Relaxed structures: C2/m CuAl(11-2) on F-43m HoNiSb(110)

1 cell of CuAl(11-2) on 2 of HoNiSb(110), with [1-10] along [001]; the film is strained by +3.9% and −0.5% in the plane and −1.0% along its normal. The learned potential PET-MAD placed the film on the substrate, for up to three pairs of terminations. DFT then relaxed up to 6 Å on each side of the interface, with the rest of the substrate held and the rest of the film rigid, and the same atoms of each slab alone.

The interface (25 Al, 25 Cu, 20 Ho, 20 Ni and 20 Sb atoms), relaxed in r2SCAN+rVV10:
110
Lattice="0 6.2729 0 -8.8712 0 0 0 0 46.08" pbc="T T F"
Sb -6.654 0.062 6.523
Sb -2.218 0.062 6.523
Ho -6.656 3.187 6.58
Ho -2.221 3.187 6.58
Ni -4.439 1.501 6.775
Ni -0.004 1.501 6.775
Sb -4.438 3.149 8.819
Sb -0.002 3.149 8.819
Ni -6.654 4.68 8.837
Ni -2.218 4.68 8.837
Ho -4.435 6.272 8.843
Ho 0 6.272 8.843
Sb -6.653 0 11.078
Sb -2.218 0 11.078
Ni -4.436 1.568 11.078
Ni 0 1.568 11.078
Ho -6.653 3.136 11.078
Ho -2.218 3.136 11.078
Ho -4.436 0 13.296
Ho 0 0 13.296
Sb -4.436 3.136 13.296
Sb 0 3.136 13.296
Ni -6.653 4.705 13.296
Ni -2.218 4.705 13.296
Sb -6.653 0 15.513
Sb -2.218 0 15.513
Ni -4.436 1.568 15.513
Ni 0 1.568 15.513
Ho -6.653 3.136 15.513
Ho -2.218 3.136 15.513
Ho -4.436 0 17.731
Ho 0 0 17.731
Sb -4.436 3.136 17.731
Sb 0 3.136 17.731
Ni -6.653 4.705 17.731
Ni -2.218 4.705 17.731
Sb -6.653 0 19.949
Sb -2.218 0 19.949
Ni -4.436 1.568 19.949
Ni 0 1.568 19.949
Ho -6.653 3.136 19.949
Ho -2.218 3.136 19.949
Sb -8.854 3.111 22.133
Sb -4.446 3.111 22.145
Ni -2.218 4.706 22.149
Ni -6.646 4.691 22.175
Ho -8.859 6.246 22.188
Ho -4.442 6.252 22.188
Ho -6.67 3.112 24.339
Ho -2.192 3.078 24.261
Ni -8.848 1.503 24.357
Ni -4.442 1.513 24.401
Sb -2.225 6.25 24.434
Sb -6.628 6.255 24.504
Sb -4.41 3.294 26.316
Sb -0.012 3.203 26.41
Ni -2.229 4.641 26.498
Ho -0.039 0.062 26.752
Ni -6.638 4.744 26.782
Ho -4.295 0.179 26.904
Cu -3.291 2.945 28.611
Al -5.858 3.367 28.639
Al -0.761 2.342 28.875
Cu -8.142 4.279 28.923
Al -1.832 4.878 28.867
Al -6.624 6.156 29.037
Cu -4.247 5.236 29.533
Al -2.7 0.922 29.837
Cu -0.208 0.136 29.854
Cu -5.043 1.497 29.989
Cu -7.516 2.106 30.25
Al -3.617 3.439 31.05
Cu -6.274 4.184 30.965
Al -8.832 4.132 31.277
Cu -2.139 5.491 31.487
Cu -7.383 0.079 31.766
Al -4.805 5.914 31.752
Al -0.663 1.445 31.914
Al -5.934 2.205 32.348
Cu -3.269 1.403 32.356
Cu -1.794 3.431 32.892
Al -6.617 4.701 33.5
Cu -0.376 5.479 33.461
Al -2.962 5.443 33.877
Cu -5.152 0.531 33.998
Al -7.776 0.953 34.152
Cu -1.53 1.375 34.306
Al -3.719 2.737 34.425
Cu -6.29 2.696 34.837
Al -0.059 3.478 34.804
Cu -4.872 4.746 35.367
Cu -3.415 0.538 35.903
Al -0.776 6.006 36.001
Al -5.972 0.488 36.386
Cu -8.187 1.833 36.442
Al -1.904 2.243 36.645
Cu -4.534 2.663 36.795
Al -6.719 4.039 36.909
Al -3.08 4.744 37.139
Cu -0.407 3.999 37.306
Cu -7.935 6.088 37.951
Cu -6.488 1.832 38.398
Al -3.605 1.063 38.498
Al -0.155 1.885 38.88
Cu -2.333 3.182 38.937
Cu -7.535 3.942 39.208
Al -1.129 5.498 39.17
Al -4.906 3.365 39.289
Al -5.854 5.874 39.271
Cu -3.502 5.249 39.59

The strained slab of C2/m CuAl(11-2) alone (25 Al and 25 Cu atoms), relaxed in r2SCAN+rVV10:
50
Lattice="0 6.2729 0 -8.8712 0 0 0 0 24" pbc="T T F"
Al -5.824 3.399 6.478
Cu -3.301 2.952 6.594
Al -0.716 2.311 6.753
Al -1.736 4.756 6.778
Cu -8.121 4.218 6.87
Cu -4.203 5.198 7.19
Al -6.607 6.086 7.202
Cu -0.205 0.091 7.721
Al -2.677 0.845 7.661
Cu -4.99 1.534 7.816
Cu -7.494 2.067 8.118
Cu -6.246 4.108 8.915
Al -3.642 3.446 8.998
Al -8.778 4.094 9.24
Cu -2.103 5.452 9.401
Al -4.765 5.902 9.509
Cu -7.385 0.035 9.7
Al -0.66 1.397 9.777
Cu -3.248 1.351 10.235
Al -5.908 2.127 10.227
Cu -1.785 3.377 10.795
Cu -0.356 5.42 11.346
Al -6.597 4.642 11.385
Al -2.941 5.384 11.761
Cu -5.131 0.472 11.883
Al -7.755 0.893 12.036
Cu -1.51 1.316 12.19
Al -3.699 2.678 12.31
Cu -6.269 2.637 12.721
Al -0.039 3.419 12.689
Cu -4.851 4.687 13.251
Cu -3.395 0.479 13.787
Al -0.756 5.946 13.885
Al -5.952 0.429 14.271
Cu -8.167 1.774 14.326
Al -1.884 2.184 14.53
Cu -4.513 2.604 14.679
Al -6.699 3.979 14.794
Al -3.06 4.684 15.024
Cu -0.387 3.94 15.191
Cu -7.915 6.029 15.835
Cu -6.468 1.773 16.282
Al -3.585 1.003 16.382
Al -0.135 1.825 16.764
Cu -2.313 3.123 16.821
Cu -7.515 3.883 17.092
Al -1.109 5.439 17.054
Al -4.886 3.306 17.173
Al -5.834 5.815 17.156
Cu -3.482 5.19 17.474

The interface (25 Al, 25 Cu, 20 Ho, 20 Ni and 20 Sb atoms), relaxed in r2SCAN+rVV10:
110
Lattice="0 6.2729 0 -8.8712 0 0 0 0 48" pbc="T T F"
Sb -6.654 0.062 7.378
Sb -2.218 0.062 7.378
Ho -6.656 3.187 7.435
Ho -2.221 3.187 7.435
Ni -4.439 1.501 7.63
Ni -0.004 1.501 7.63
Sb -4.438 3.149 9.674
Sb -0.002 3.149 9.674
Ni -6.654 4.68 9.693
Ni -2.218 4.68 9.693
Ho -4.435 6.272 9.698
Ho 0 6.272 9.698
Sb -6.653 0 11.933
Sb -2.218 0 11.933
Ni -4.436 1.568 11.933
Ni 0 1.568 11.933
Ho -6.653 3.136 11.933
Ho -2.218 3.136 11.933
Ho -4.436 0 14.151
Ho 0 0 14.151
Sb -4.436 3.136 14.151
Sb 0 3.136 14.151
Ni -6.653 4.705 14.151
Ni -2.218 4.705 14.151
Sb -6.653 0 16.369
Sb -2.218 0 16.369
Ni -4.436 1.568 16.369
Ni 0 1.568 16.369
Ho -6.653 3.136 16.369
Ho -2.218 3.136 16.369
Ho -4.436 0 18.587
Ho 0 0 18.587
Sb -4.436 3.136 18.587
Sb 0 3.136 18.587
Ni -6.653 4.705 18.587
Ni -2.218 4.705 18.587
Sb -6.653 0 20.805
Sb -2.218 0 20.805
Ni -4.436 1.568 20.805
Ni 0 1.568 20.805
Ho -6.653 3.136 20.805
Ho -2.218 3.136 20.805
Sb -4.426 3.129 22.991
Sb -0.014 3.13 23.005
Ni -6.655 4.72 23.008
Ni -2.216 4.707 23.027
Ho -4.426 6.264 23.047
Ho -0.01 6.269 23.042
Ho -6.632 3.108 25.136
Ni -4.423 1.531 25.218
Ni -0.015 1.563 25.239
Ho -2.255 3.152 25.207
Sb -6.663 0.002 25.286
Sb -2.2 0.019 25.357
Sb -0.018 3.352 27.172
Sb -4.448 3.248 27.304
Ni -6.687 4.674 27.364
Ho -4.461 0.105 27.606
Ho -8.759 0.242 27.695
Ni -2.169 4.765 27.701
Cu -7.734 3.058 29.395
Al -1.452 3.024 29.558
Al -5.348 2.4 29.74
Cu -3.66 4.37 29.74
Al -6.369 5.053 29.703
Al -2.182 0.142 29.923
Cu -0.005 5.194 30.235
Al -7.571 1.035 30.641
Cu -4.71 0.212 30.671
Cu -3.24 2.213 31.119
Cu -1.944 4.286 31.725
Al -8.167 3.519 31.828
Al -4.535 4.237 32.043
Cu -6.697 5.632 32.252
Al -0.489 6.056 32.461
Cu -3.017 0.195 32.566
Al -5.232 1.555 32.7
Cu -7.827 1.518 33.148
Al -1.584 2.325 33.115
Cu -6.347 3.554 33.676
Cu -4.922 5.594 34.177
Al -2.334 4.801 34.276
Al -7.491 5.564 34.659
Cu -0.81 0.652 34.78
Al -3.434 1.073 34.934
Cu -6.059 1.496 35.088
Al -8.249 2.858 35.208
Cu -1.963 2.82 35.626
Al -4.589 3.599 35.587
Cu -0.522 4.869 36.155
Cu -7.945 0.652 36.688
Al -5.299 6.118 36.755
Al -1.646 0.609 37.162
Cu -3.861 1.96 37.257
Al -6.419 2.318 37.473
Cu -0.191 2.818 37.547
Al -2.397 4.176 37.681
Al -7.553 4.878 37.965
Cu -4.965 4.138 38.068
Cu -3.63 6.221 38.718
Al -8.42 1.164 39.211
Cu -2.11 1.954 39.181
Cu -6.963 3.224 39.717
Al -4.575 2.144 39.761
Al -0.579 3.563 40.038
Cu -3.123 4.106 40.013
Al -1.591 6.001 40.116
Al -5.41 5.182 40.296
Cu -7.965 5.392 40.399
Cu -6.469 1.016 40.635

The strained slab of C2/m CuAl(11-2) alone (25 Al and 25 Cu atoms), relaxed in r2SCAN+rVV10:
50
Lattice="0 6.2729 0 -8.8712 0 0 0 0 25.6" pbc="T T F"
Cu -7.725 3.077 7.199
Al -6.301 4.969 7.426
Al -5.376 2.431 7.519
Al -1.259 2.837 7.557
Cu -3.703 4.388 7.593
Cu -0.015 5.123 7.844
Al -2.179 0.166 7.899
Al -7.627 0.959 8.245
Cu -4.732 0.214 8.393
Cu -3.294 2.232 8.843
Cu -1.966 4.314 9.475
Al -8.112 3.538 9.611
Al -4.516 4.268 9.888
Cu -6.686 5.638 9.991
Al -0.437 6.045 10.147
Cu -3.029 0.211 10.355
Al -5.254 1.54 10.426
Al -1.557 2.31 10.8
Cu -7.818 1.507 10.881
Cu -6.349 3.551 11.452
Al -2.326 4.802 12.014
Cu -4.938 5.604 11.957
Al -7.5 5.564 12.392
Cu -0.819 0.651 12.513
Al -3.443 1.073 12.666
Cu -6.068 1.496 12.821
Al -8.258 2.858 12.94
Al -4.598 3.599 13.319
Cu -1.972 2.82 13.359
Cu -0.531 4.869 13.887
Cu -7.954 0.652 14.42
Al -5.308 6.118 14.488
Al -1.655 0.608 14.894
Cu -3.87 1.96 14.989
Al -6.428 2.318 15.205
Cu -0.2 2.818 15.279
Al -2.407 4.176 15.414
Al -7.562 4.878 15.697
Cu -4.974 4.138 15.801
Cu -3.639 6.221 16.451
Al -8.429 1.164 16.943
Cu -2.119 1.954 16.913
Cu -6.972 3.224 17.449
Al -4.584 2.144 17.494
Cu -3.132 4.105 17.745
Al -0.588 3.563 17.771
Al -1.6 6.001 17.848
Al -5.419 5.182 18.029
Cu -7.974 5.392 18.132
Cu -6.478 1.015 18.367

The interface (25 Al, 25 Cu, 20 Ho, 20 Ni and 20 Sb atoms), relaxed in r2SCAN+rVV10:
110
Lattice="0 6.2729 0 -8.8712 0 0 0 0 46.08" pbc="T T F"
Sb -6.654 0.062 6.542
Sb -2.218 0.062 6.542
Ho -6.656 3.187 6.599
Ho -2.221 3.187 6.599
Ni -4.439 1.501 6.794
Ni -0.004 1.501 6.794
Sb -4.438 3.149 8.838
Sb -0.002 3.149 8.838
Ni -6.654 4.68 8.856
Ni -2.218 4.68 8.856
Ho -4.435 6.272 8.862
Ho 0 6.272 8.862
Sb -6.653 0 11.097
Sb -2.218 0 11.097
Ni -4.436 1.568 11.097
Ni 0 1.568 11.097
Ho -6.653 3.136 11.097
Ho -2.218 3.136 11.097
Ho -4.436 0 13.315
Ho 0 0 13.315
Sb -4.436 3.136 13.315
Sb 0 3.136 13.315
Ni -6.653 4.705 13.315
Ni -2.218 4.705 13.315
Sb -6.653 0 15.532
Sb -2.218 0 15.532
Ni -4.436 1.568 15.532
Ni 0 1.568 15.532
Ho -6.653 3.136 15.532
Ho -2.218 3.136 15.532
Ho -4.436 0 17.75
Ho 0 0 17.75
Sb -4.436 3.136 17.75
Sb 0 3.136 17.75
Ni -6.653 4.705 17.75
Ni -2.218 4.705 17.75
Sb -6.653 0 19.968
Sb -2.218 0 19.968
Ni -4.436 1.568 19.968
Ni 0 1.568 19.968
Ho -6.653 3.136 19.968
Ho -2.218 3.136 19.968
Ho -4.418 0.009 22.213
Ho -0.003 -0.001 22.207
Sb -4.418 3.141 22.167
Sb -0.006 3.14 22.157
Ni -6.641 4.725 22.165
Ni -2.216 4.71 22.191
Ho -6.641 3.125 24.3
Sb -6.623 0.017 24.434
Ni -4.427 1.55 24.426
Ni -8.86 1.559 24.352
Ho -2.207 3.129 24.376
Sb -2.218 0.003 24.504
Sb -8.791 3.316 26.434
Sb -4.491 3.299 26.466
Ni -6.61 4.759 26.555
Ni -2.191 4.736 26.687
Ho -8.781 0.244 26.757
Ho -4.492 0.136 26.914
Cu -2.289 2.35 27.453
Cu -2.069 0.216 28.541
Cu -0.561 4.559 28.803
Al -6.838 5.324 28.866
Cu -5.395 3.31 28.994
Al -3.034 4.324 28.975
Al -7.878 2.718 29.104
Al -3.826 1.413 29.632
Cu -1.427 2.349 29.706
Cu -6.326 1.158 30.015
Al -0.037 0.29 30.075
Cu -4.793 5.422 30.442
Cu -3.496 3.333 31.188
Al -0.833 4.084 31.277
Al -6.047 3.35 31.451
Cu -8.247 1.997 31.71
Al -2.018 1.504 31.872
Cu -4.609 1.132 32.029
Al -6.793 6.054 32.034
Al -3.144 5.3 32.516
Cu -0.464 6.087 32.583
Cu -7.87 4.056 33.079
Cu -6.472 2.015 33.658
Al -3.842 2.793 33.698
Al -0.187 2.051 34.074
Cu -2.377 0.691 34.195
Al -5.001 0.269 34.349
Cu -7.626 6.119 34.503
Al -0.944 4.757 34.623
Al -6.119 4 34.98
Cu -3.509 4.793 35.034
Cu -2.088 2.744 35.525
Cu -0.604 0.684 36.122
Al -6.893 1.515 36.175
Al -3.174 0.723 36.585
Cu -5.397 5.658 36.622
Al -8.01 5.167 36.807
Cu -1.748 4.821 36.989
Al -3.896 3.444 37.124
Cu -6.412 3.513 37.549
Al -0.905 2.549 37.707
Cu -5.185 1.396 38.119
Cu -3.721 5.664 38.603
Al -0.874 0.087 38.762
Al -7.497 1.798 38.973
Cu -8.496 4.182 39.022
Al -6.282 5.573 39.063
Al -3.048 1.636 39.357
Cu -4.68 3.557 39.443
Al -2.141 4.087 39.56

The strained slab of C2/m CuAl(11-2) alone (25 Al and 25 Cu atoms), relaxed in r2SCAN+rVV10:
50
Lattice="0 6.2729 0 -8.8712 0 0 0 0 25.6" pbc="T T F"
Cu -3.127 2.544 6.923
Cu -1.839 0.395 7.493
Cu -0.45 4.629 7.909
Al -3.008 4.652 8.048
Al -7.793 2.762 8.231
Cu -5.199 3.256 8.232
Al -6.778 5.207 8.155
Al -3.851 1.118 8.642
Cu -1.398 2.474 8.63
Al -8.855 0.371 9.103
Cu -6.306 1.139 9.162
Cu -4.821 5.35 9.685
Cu -3.414 3.318 10.219
Al -0.815 4.113 10.345
Al -5.988 3.329 10.612
Cu -8.191 2.028 10.792
Al -1.946 1.537 10.874
Cu -4.533 1.138 11.098
Al -6.756 6.064 11.191
Al -3.067 5.288 11.598
Cu -0.441 6.116 11.655
Cu -7.857 4.065 12.203
Cu -6.421 2.025 12.736
Al -3.791 2.803 12.776
Al -0.135 2.061 13.152
Cu -2.325 0.701 13.273
Al -4.949 0.279 13.427
Cu -7.575 6.13 13.581
Al -0.893 4.767 13.701
Al -6.068 4.01 14.058
Cu -3.457 4.803 14.113
Cu -2.037 2.755 14.603
Cu -0.553 0.695 15.2
Al -6.842 1.526 15.253
Al -3.123 0.733 15.663
Cu -5.346 5.669 15.7
Al -7.959 5.177 15.885
Cu -1.697 4.832 16.067
Al -3.845 3.454 16.203
Cu -6.361 3.524 16.627
Al -0.853 2.559 16.785
Cu -5.134 1.407 17.197
Cu -3.67 5.674 17.681
Al -0.822 0.098 17.84
Al -7.445 1.808 18.051
Cu -8.444 4.192 18.1
Al -6.231 5.583 18.142
Al -2.997 1.646 18.436
Cu -4.628 3.567 18.521
Al -2.09 4.098 18.639
